Orthorhombic Ti6Cd2Cu from first principles

Ti6Cd2Cu was built from Ti2Ir (I4/mmm; itself a constructed crystal) by replacing Ir by Cd, then replacing 33.3% of the Cd by Cu in an ordered pattern.

Method
Structure relaxed by r2SCAN in a DFT program. Relaxed separately: the hybrid HSE06 and PBEsol.

Computing times, on virtual CPUs of a shared AMD EPYC server
Method | k-points | One run
r2SCAN | 8×8×8 | 2 min on 1 CPU
PBEsol | 8×8×8 | 68 s on 1 CPU
r2SCAN+SOC | 8×8×8 | 2.6 min on 2 CPUs
HSE06 | 8×8×8 | 54 s on 16 CPUs
One run is the wall time to compute the 9-atom cell from scratch, at fixed geometry with those k-points, plus any analysis of its bands, orbitals and charges, which differs between methods.

HSE06 tends to make a metal's bands too wide and its moments too large, so a GGA is often nearer to measurement. The density of states is a broadened average over interpolated bands, and can be 20% or more from the value at the Fermi level itself.

Structure
data_Ti6Cd2Cu
_symmetry_space_group_name_H-M 'Fmmm'
_symmetry_Int_Tables_number 69
_cell_length_a 3.976
_cell_length_b 11.949
_cell_length_c 12.999
_cell_angle_alpha 90
_cell_angle_beta 90
_cell_angle_gamma 90
loop_
_atom_site_label
_atom_site_fract_x
_atom_site_fract_y
_atom_site_fract_z
Ti1 0 0 0.3262
Ti2 0 0.1654 0.1744
Cu1 0 0 0
Cd1 0 0.3414 0

Properties
Formation energy (eV/atom): r2SCAN gives −0.059, HSE06 gives −0.060, PBEsol gives −0.071
Volume per atom (Å³): r2SCAN gives 17.15, HSE06 gives 17.40, PBEsol gives 16.65
Bulk modulus (GPa): PBEsol gives 109
Density of states within 0.4 eV of E_F (states/eV per atom): r2SCAN gives 0.78, HSE06 gives 0.43, PBEsol gives 0.87
Shear modulus (GPa): PBEsol gives 41
Debye temperature from elasticity (K): PBEsol gives 332

It has no band gap in r2SCAN, and the states at the Fermi level are mainly Ti d. It has none in HSE06 either.

Stability
At 0 K, r2SCAN finds no imaginary vibration at the zone centre.